Relaxed crystal structures

NaTiBO4 (I-4), relaxed in r2SCAN:
{"group": "I-4", "cell": {"a": 4.916, "c": 7.276}, "sites": [["Na", "2a", 0, 0, 0], ["Ti", "2b", 0, 0, 0.5], ["B", "2c", 0, 0.5, 0.25], ["O", "8g", 0.1208, 0.2842, 0.3643]]}

NaTiBO4 (Pnma), relaxed in r2SCAN:
{"group": "Pnma", "cell": {"a": 10.694, "b": 3.039, "c": 9.344}, "sites": [["Na", "4c", 0.0731, 0.25, 0.1364], ["Ti", "4c", 0.119, 0.25, 0.5478], ["B", "4c", 0.1959, 0.25, 0.8398], ["O", "4c", 0.0815, 0.25, 0.8851], ["O", "4c", 0.2351, 0.25, 0.6955], ["O", "4c", 0.299, 0.25, 0.9377], ["O", "4c", 0.9768, 0.25, 0.3912]]}

NaTiBO4 (Pnma), relaxed in r2SCAN:
{"group": "Pnma", "cell": {"a": 10.256, "b": 3.156, "c": 8.746}, "sites": [["Na", "4c", 0.0799, 0.25, 0.132], ["Ti", "4c", 0.1063, 0.25, 0.5938], ["B", "4c", 0.2166, 0.25, 0.8462], ["O", "4c", 0.0839, 0.25, 0.8396], ["O", "4c", 0.2715, 0.25, 0.7028], ["O", "4c", 0.2893, 0.25, 0.9767], ["O", "4c", 0.9997, 0.25, 0.3867]]}
